Relaxed structures from a DFT study of these cases:
- N in place of one Si atom in the top plane of the Ni/Si-terminated NiSi(111) surface; axes b < a < c
- N in place of one Si atom 0.3 Å below the Ni/Si-terminated NiSi(111) surface; axes b < a < c
- N in place of one Si atom 2.5 Å below the Ni/Si-terminated NiSi(111) surface; axes b < a < c
- N in place of one Si atom 4.9 Å below the Ni/Si-terminated NiSi(111) surface; axes b < a < c

They can include metastable forms, forms that only their symmetry keeps from distorting, and reference structures, such as a clean host or a free molecule. Many lattices were held, and may come from another functional. Learned potentials proposed many of the starting structures, and made any amorphous part.

A slab (1 N, 36 Ni and 39 Si atoms), relaxed in rev-vdW-DF2 with the first 26 atoms held:
76
Lattice="10.154 0 0 -0.47 7.5943 0 0 0 24.3" pbc="T T F"
Si 8.977 0.833 5.5
Si 3.665 4.63 5.5
Ni 1.128 0.699 5.714
Ni 5.97 4.496 5.714
Si 5.958 2.223 5.849
Si 0.646 6.02 5.849
Si 3.379 1.497 5.925
Si 8.221 5.294 5.925
Ni 8.209 3.022 6.06
Ni 2.897 6.819 6.06
Si 0.36 2.887 6.274
Si 5.202 6.684 6.274
Ni 7.278 0.711 7.01
Ni 1.966 4.508 7.01
Ni 4.285 3.147 7.279
Ni 9.127 6.944 7.279
Si 1.049 0.97 8.015
Si 5.891 4.768 8.015
Ni 3.354 0.836 8.229
Ni 8.196 4.633 8.229
Si 5.605 1.635 8.44
Si 8.184 2.361 8.365
Si 0.293 5.432 8.44
Si 2.872 6.158 8.365
Ni 0.281 3.159 8.575
Ni 5.123 6.956 8.575
Si 2.586 3.021 8.773
Si 7.426 6.819 8.772
Ni 9.505 0.852 9.547
Ni 4.19 4.66 9.556
Ni 6.485 3.295 9.801
Ni 1.18 7.089 9.796
Si 3.233 1.134 10.532
Si 8.071 4.938 10.52
Ni 0.242 4.795 10.742
Ni 5.557 1.009 10.767
Si 7.809 1.774 10.929
Si 0.219 2.52 10.887
Si 5.041 6.336 10.906
Si 2.495 5.582 10.959
Ni 2.459 3.299 11.081
Ni 7.304 7.096 11.09
Si 4.778 3.179 11.321
Si 9.627 6.968 11.306
Ni 6.356 4.826 12.041
Ni 1.525 1.009 12.053
Ni 8.677 3.46 12.249
Ni 3.359 7.265 12.319
Si 5.42 1.281 13.108
Si 0.125 5.041 13.071
Ni 7.736 1.151 13.201
Ni 2.418 4.895 13.211
Si 2.442 2.639 13.42
Si 7.249 6.471 13.403
Si 9.971 1.949 13.475
Si 4.627 5.76 13.537
Ni 4.668 3.476 13.595
Ni 9.488 7.246 13.574
Si 6.989 3.326 13.767
Si 1.653 7.055 13.81
Ni 8.571 4.968 14.539
Ni 3.694 1.076 14.569
Ni 5.647 7.381 14.797
Ni 0.798 3.593 14.884
Si 7.54 1.411 15.607
Si 2.374 5.233 15.633
Ni 9.895 1.349 15.712
Ni 4.684 5.133 15.717
Si 1.939 1.925 15.969
Si 4.723 2.932 15.964
Ni 6.831 3.633 15.988
Si 9.188 6.73 15.973
Ni 1.209 7.221 15.957
Si 6.871 5.923 16.054
Si 9.054 3.386 16.227
N 3.549 1.844 16.539

A slab (1 N, 36 Ni and 39 Si atoms), relaxed in rev-vdW-DF2 with the first 26 atoms held:
76
Lattice="10.154 0 0 -0.47 7.5943 0 0 0 24.3" pbc="T T F"
Si 8.977 0.833 5.5
Si 3.665 4.63 5.5
Ni 1.128 0.699 5.714
Ni 5.97 4.496 5.714
Si 5.958 2.223 5.849
Si 0.646 6.02 5.849
Si 3.379 1.497 5.925
Si 8.221 5.294 5.925
Ni 8.209 3.022 6.06
Ni 2.897 6.819 6.06
Si 0.36 2.887 6.274
Si 5.202 6.684 6.274
Ni 7.278 0.711 7.01
Ni 1.966 4.508 7.01
Ni 4.285 3.147 7.279
Ni 9.127 6.944 7.279
Si 1.049 0.97 8.015
Si 5.891 4.768 8.015
Ni 3.354 0.836 8.229
Ni 8.196 4.633 8.229
Si 5.605 1.635 8.44
Si 8.184 2.361 8.365
Si 0.293 5.432 8.44
Si 2.872 6.158 8.365
Ni 0.281 3.159 8.575
Ni 5.123 6.956 8.575
Si 2.583 3.018 8.766
Si 7.429 6.819 8.769
Ni 4.188 4.659 9.543
Ni 9.502 0.859 9.567
Ni 6.505 3.299 9.796
Ni 1.166 7.092 9.798
Si 3.226 1.131 10.53
Si 8.097 4.927 10.536
Ni 5.548 1.005 10.726
Ni 0.254 4.798 10.779
Si 0.212 2.526 10.909
Si 2.504 5.594 10.936
Si 5.056 6.337 10.878
Si 7.793 1.77 10.989
Ni 2.46 3.304 11.07
Ni 7.3 7.101 11.079
Si 4.777 3.176 11.275
Si 9.617 6.973 11.331
Ni 1.529 1.012 12.046
Ni 6.368 4.824 12.022
Ni 8.682 3.435 12.309
Ni 3.384 7.269 12.319
Si 5.432 1.349 13.031
Si 0.089 5.083 13.109
Ni 2.404 4.923 13.177
Ni 7.732 1.196 13.363
Si 2.372 2.675 13.419
Si 4.637 5.696 13.429
Si 7.248 6.497 13.4
Si 9.992 1.891 13.507
Ni 4.639 3.476 13.551
Ni 9.495 7.217 13.601
Si 6.95 3.399 13.801
Si 1.645 7.092 13.801
Ni 3.728 1.256 14.593
Ni 8.527 4.966 14.596
Ni 5.38 7.426 14.67
Ni 0.69 3.611 14.866
Si 2.318 5.076 15.6
Ni 9.664 1.119 15.694
Ni 4.697 5.206 15.725
Si 7.263 1.405 15.763
Si 1.808 1.897 15.914
Si 4.592 2.963 15.907
Si 6.958 6.129 15.938
Ni 6.787 3.712 16.04
Ni 1.377 7.25 15.969
Si 8.995 3.287 16.115
Si 3.604 7.149 16.189
N 8.064 0.064 16.544

A slab (1 N, 36 Ni and 39 Si atoms), relaxed in rev-vdW-DF2 with the first 26 atoms held:
76
Lattice="10.154 0 0 -0.47 7.5943 0 0 0 24.3" pbc="T T F"
Si 8.977 0.833 5.5
Si 3.665 4.63 5.5
Ni 1.128 0.699 5.714
Ni 5.97 4.496 5.714
Si 5.958 2.223 5.849
Si 0.646 6.02 5.849
Si 3.379 1.497 5.925
Si 8.221 5.294 5.925
Ni 8.209 3.022 6.06
Ni 2.897 6.819 6.06
Si 0.36 2.887 6.274
Si 5.202 6.684 6.274
Ni 7.278 0.711 7.01
Ni 1.966 4.508 7.01
Ni 4.285 3.147 7.279
Ni 9.127 6.944 7.279
Si 1.049 0.97 8.015
Si 5.891 4.768 8.015
Ni 3.354 0.836 8.229
Ni 8.196 4.633 8.229
Si 5.605 1.635 8.44
Si 8.184 2.361 8.365
Si 0.293 5.432 8.44
Si 2.872 6.158 8.365
Ni 0.281 3.159 8.575
Ni 5.123 6.956 8.575
Si 2.583 3.018 8.766
Si 7.418 6.822 8.753
Ni 9.501 0.885 9.571
Ni 4.181 4.668 9.564
Ni 6.475 3.311 9.799
Ni 1.198 7.088 9.77
Si 3.25 1.125 10.545
Si 8.058 4.914 10.538
Ni 0.245 4.764 10.72
Ni 5.557 1.027 10.76
Si 4.997 6.352 10.924
Si 7.806 1.82 10.964
Si 0.209 2.5 10.951
Si 2.481 5.567 10.988
Ni 2.433 3.272 11.065
Si 9.54 6.904 11.126
Ni 7.251 7.112 11.054
Si 4.76 3.197 11.329
Ni 1.545 0.966 12.066
Ni 6.339 4.853 12.05
Ni 8.73 3.525 12.318
Ni 3.33 7.243 12.321
N 0.094 6.993 12.729
Si 5.365 1.295 13.094
Si 0.212 5.259 13.127
Ni 7.658 1.185 13.185
Ni 2.446 4.829 13.209
Si 2.405 2.595 13.394
Si 7.145 6.516 13.421
Si 4.582 5.769 13.538
Si 9.955 1.969 13.584
Ni 4.677 3.49 13.625
Si 6.976 3.331 13.765
Ni 9.137 7.424 14.189
Ni 8.52 4.993 14.534
Ni 3.724 1.244 14.648
Ni 0.698 3.702 14.832
Ni 5.538 7.444 14.894
Si 2.225 5.303 15.481
Si 7.588 1.402 15.601
Ni 4.628 5.22 15.781
Ni 9.937 1.506 15.94
Ni 6.672 3.65 15.942
Si 2.017 2.13 15.957
Si 4.445 3.001 15.975
Ni 1.299 7.423 15.952
Si 6.951 5.96 16.067
Si 8.924 3.489 16.245
Si 3.56 7.178 16.163
Si 9.26 6.77 16.362

A slab (1 N, 36 Ni and 39 Si atoms), relaxed in rev-vdW-DF2 with the first 26 atoms held:
76
Lattice="10.154 0 0 -0.47 7.5943 0 0 0 24.3" pbc="T T F"
Si 8.977 0.833 5.5
Si 3.665 4.63 5.5
Ni 1.128 0.699 5.714
Ni 5.97 4.496 5.714
Si 5.958 2.223 5.849
Si 0.646 6.02 5.849
Si 3.379 1.497 5.925
Si 8.221 5.294 5.925
Ni 8.209 3.022 6.06
Ni 2.897 6.819 6.06
Si 0.36 2.887 6.274
Si 5.202 6.684 6.274
Ni 7.278 0.711 7.01
Ni 1.966 4.508 7.01
Ni 4.285 3.147 7.279
Ni 9.127 6.944 7.279
Si 1.049 0.97 8.015
Si 5.891 4.768 8.015
Ni 3.354 0.836 8.229
Ni 8.196 4.633 8.229
Si 5.605 1.635 8.44
Si 8.184 2.361 8.365
Si 0.293 5.432 8.44
Si 2.872 6.158 8.365
Ni 0.281 3.159 8.575
Ni 5.123 6.956 8.575
Si 2.584 3.002 8.759
Si 7.424 6.817 8.766
Ni 4.194 4.653 9.547
Ni 9.5 0.859 9.563
Ni 6.495 3.31 9.793
Ni 1.164 7.079 9.808
Si 8.085 4.95 10.522
Si 3.228 1.076 10.573
Ni 5.549 1 10.734
Ni 0.261 4.824 10.822
Si 7.799 1.793 10.94
Si 0.181 2.56 10.871
Si 2.499 5.545 10.879
Si 4.972 6.351 10.934
Ni 2.452 3.265 11.034
Ni 7.262 7.106 11.075
Si 4.766 3.151 11.298
Si 9.576 6.954 11.332
Ni 1.412 1.003 11.946
Ni 6.337 4.815 12.005
Ni 8.675 3.478 12.274
Ni 3.121 7.13 12.467
Si 5.326 1.243 13.038
Ni 2.485 4.732 13.062
Ni 7.627 1.152 13.192
Si 0.198 5.303 13.167
Si 9.939 1.923 13.42
Si 2.35 2.524 13.356
Si 7.152 6.478 13.392
Si 4.648 5.682 13.454
Ni 4.639 3.43 13.6
Ni 9.297 7.304 13.599
Si 6.941 3.317 13.743
N 1.667 6.331 13.806
Ni 8.504 4.99 14.514
Ni 3.719 1.236 14.608
Ni 0.566 3.603 14.791
Ni 5.437 7.392 14.809
Si 2.107 5.199 15.37
Ni 1.218 7.418 15.385
Si 7.39 1.396 15.589
Ni 9.775 1.382 15.658
Ni 4.482 5.176 15.69
Si 1.905 2.067 15.866
Ni 6.565 3.628 15.917
Si 9.143 6.771 15.901
Si 4.372 2.948 15.97
Si 6.771 5.899 15.97
Si 3.461 7.156 16.139
Si 8.826 3.374 16.196

A slab (1 N, 36 Ni and 39 Si atoms), relaxed in rev-vdW-DF2 with the first 26 atoms held:
76
Lattice="10.154 0 0 -0.47 7.5943 0 0 0 24.3" pbc="T T F"
Si 8.977 0.833 5.5
Si 3.665 4.63 5.5
Ni 1.128 0.699 5.714
Ni 5.97 4.496 5.714
Si 5.958 2.223 5.849
Si 0.646 6.02 5.849
Si 3.379 1.497 5.925
Si 8.221 5.294 5.925
Ni 8.209 3.022 6.06
Ni 2.897 6.819 6.06
Si 0.36 2.887 6.274
Si 5.202 6.684 6.274
Ni 7.278 0.711 7.01
Ni 1.966 4.508 7.01
Ni 4.285 3.147 7.279
Ni 9.127 6.944 7.279
Si 1.049 0.97 8.015
Si 5.891 4.768 8.015
Ni 3.354 0.836 8.229
Ni 8.196 4.633 8.229
Si 5.605 1.635 8.44
Si 8.184 2.361 8.365
Si 0.293 5.432 8.44
Si 2.872 6.158 8.365
Ni 0.281 3.159 8.575
Ni 5.123 6.956 8.575
Si 2.585 3.014 8.758
Si 7.425 6.819 8.765
Ni 9.502 0.844 9.568
Ni 4.186 4.67 9.555
Ni 6.495 3.307 9.797
Ni 1.155 7.081 9.815
Si 3.221 1.113 10.535
Si 8.07 4.955 10.524
Ni 5.541 1.011 10.716
Ni 0.223 4.801 10.746
Si 7.798 1.772 10.935
Si 0.209 2.531 10.874
Si 5.008 6.345 10.919
Ni 2.457 3.294 11.031
Si 2.467 5.587 10.973
Ni 7.278 7.101 11.073
Si 4.771 3.18 11.293
Si 9.605 6.98 11.417
Ni 1.475 0.996 11.984
Ni 6.352 4.824 12.029
Ni 8.682 3.459 12.25
Ni 3.311 7.236 12.321
Si 5.425 1.263 13.022
Si 0.128 5.134 13.071
Ni 7.741 1.136 13.214
Ni 2.39 4.819 13.159
Si 2.414 2.559 13.335
Si 9.987 1.9 13.407
Si 7.25 6.477 13.392
Si 4.59 5.727 13.454
Ni 4.659 3.457 13.577
Si 6.958 3.273 13.731
Ni 9.493 7.209 13.762
Ni 8.487 4.887 14.477
Ni 3.79 1.225 14.558
Ni 0.7 3.602 14.754
Ni 5.567 7.404 14.794
Si 2.216 5.234 15.415
Si 7.521 1.431 15.592
Ni 1.421 7.505 15.594
Ni 9.976 1.385 15.684
Ni 4.601 5.146 15.696
N -0.35 7.128 15.757
Si 2.12 2.192 15.886
Si 4.531 2.923 15.935
Ni 6.693 3.584 15.917
Si 6.782 5.872 15.964
Si 3.607 7.131 16.023
Si 9.031 3.445 16.262
Si 9.026 5.883 16.688

A slab (1 N, 36 Ni and 39 Si atoms), relaxed in rev-vdW-DF2 with the first 26 atoms held:
76
Lattice="10.154 0 0 -0.47 7.5943 0 0 0 24.3" pbc="T T F"
Si 8.977 0.833 5.5
Si 3.665 4.63 5.5
Ni 1.128 0.699 5.714
Ni 5.97 4.496 5.714
Si 5.958 2.223 5.849
Si 0.646 6.02 5.849
Si 3.379 1.497 5.925
Si 8.221 5.294 5.925
Ni 8.209 3.022 6.06
Ni 2.897 6.819 6.06
Si 0.36 2.887 6.274
Si 5.202 6.684 6.274
Ni 7.278 0.711 7.01
Ni 1.966 4.508 7.01
Ni 4.285 3.147 7.279
Ni 9.127 6.944 7.279
Si 1.049 0.97 8.015
Si 5.891 4.768 8.015
Ni 3.354 0.836 8.229
Ni 8.196 4.633 8.229
Si 5.605 1.635 8.44
Si 8.184 2.361 8.365
Si 0.293 5.432 8.44
Si 2.872 6.158 8.365
Ni 0.281 3.159 8.575
Ni 5.123 6.956 8.575
Si 2.572 3.021 8.759
Si 7.433 6.827 8.787
Ni 9.468 0.826 9.531
Ni 4.174 4.64 9.536
Ni 6.512 3.311 9.822
Ni 1.166 7.058 9.773
Si 3.169 1.125 10.5
Si 8.107 5.07 10.529
Ni 5.483 1.013 10.733
Ni 0.211 4.7 10.688
Si 7.795 1.725 10.894
Si 0.149 2.458 10.874
Si 2.423 5.529 10.903
Si 4.99 6.325 10.861
Ni 2.402 3.256 11.077
Ni 7.159 7.085 11.069
Si 4.732 3.169 11.294
Ni 1.418 0.941 11.97
Ni 6.3 4.822 12.004
Ni 8.58 3.497 12.194
Ni 3.319 7.233 12.223
Si -0.032 5.201 12.912
N 0.289 6.957 12.877
Ni 7.56 1.173 13.142
Si 5.284 1.295 13.059
Ni 2.349 4.882 13.184
Si 2.22 2.635 13.366
Si 7.06 6.512 13.371
Si 9.8 2.002 13.509
Si 4.568 5.723 13.466
Ni 4.546 3.46 13.586
Si 6.868 3.318 13.719
Si 1.758 7.035 13.862
Ni 9.047 7.422 14.029
Ni 3.559 1.195 14.536
Ni 8.406 4.995 14.478
Ni 0.56 3.707 14.768
Ni 5.401 7.422 14.852
Si 7.444 1.396 15.564
Si 2.115 5.184 15.61
Ni 4.477 5.197 15.708
Ni 9.804 1.499 15.859
Si 4.318 2.967 15.945
Ni 6.536 3.631 15.897
Si 1.9 2.17 15.971
Si 6.79 5.93 16.017
Ni 1.201 7.44 15.989
Si 8.801 3.48 16.188
Si 9.096 6.795 16.222
Si 3.496 7.189 16.265

A slab (1 N, 36 Ni and 39 Si atoms), relaxed in rev-vdW-DF2 with the first 26 atoms held:
76
Lattice="10.154 0 0 -0.47 7.5943 0 0 0 24.3" pbc="T T F"
Si 8.977 0.833 5.5
Si 3.665 4.63 5.5
Ni 1.128 0.699 5.714
Ni 5.97 4.496 5.714
Si 5.958 2.223 5.849
Si 0.646 6.02 5.849
Si 3.379 1.497 5.925
Si 8.221 5.294 5.925
Ni 8.209 3.022 6.06
Ni 2.897 6.819 6.06
Si 0.36 2.887 6.274
Si 5.202 6.684 6.274
Ni 7.278 0.711 7.01
Ni 1.966 4.508 7.01
Ni 4.285 3.147 7.279
Ni 9.127 6.944 7.279
Si 1.049 0.97 8.015
Si 5.891 4.768 8.015
Ni 3.354 0.836 8.229
Ni 8.196 4.633 8.229
Si 5.605 1.635 8.44
Si 8.184 2.361 8.365
Si 0.293 5.432 8.44
Si 2.872 6.158 8.365
Ni 0.281 3.159 8.575
Ni 5.123 6.956 8.575
Si 2.582 3.007 8.759
Si 7.409 6.806 8.784
Ni 9.441 0.829 9.487
Ni 4.199 4.651 9.544
Ni 6.518 3.309 9.807
Ni 0.958 6.998 9.991
Si 3.139 1.108 10.508
Ni 0.341 4.613 10.644
Si 8.2 5.168 10.587
Ni 5.468 1.029 10.718
Si 7.793 1.759 10.909
Si 0.18 2.396 10.87
Si 2.509 5.541 10.895
Si 5.007 6.352 10.889
Ni 2.454 3.276 11.06
Ni 7.154 7.14 11.103
N 9.638 6.27 11.233
Si 4.766 3.184 11.295
Ni 6.35 4.853 12.016
Ni 1.508 1.042 12.097
Ni 8.614 3.481 12.193
Ni 3.262 7.248 12.245
Si -0.054 5.313 12.84
Si 5.324 1.291 13.04
Ni 2.254 4.977 13.147
Ni 7.635 1.176 13.186
Si 9.883 1.979 13.42
Si 2.305 2.731 13.386
Si 7.094 6.543 13.397
Si 4.544 5.771 13.472
Ni 4.581 3.508 13.57
Ni 9.33 7.337 13.615
Si 6.902 3.323 13.711
Si 1.522 7.126 13.781
Ni 8.454 5.019 14.402
Ni 3.604 1.204 14.506
Ni 0.607 3.67 14.758
Ni 5.449 7.444 14.858
Si 7.444 1.438 15.587
Si 2.136 5.222 15.555
Ni 9.822 1.459 15.704
Ni 4.515 5.208 15.701
Si 4.364 2.962 15.913
Ni 6.583 3.654 15.895
Si 9.191 6.792 15.889
Si 1.94 2.164 15.969
Si 6.826 5.93 15.973
Ni 1.27 7.452 15.973
Si 8.851 3.466 16.13
Si 3.533 7.207 16.221
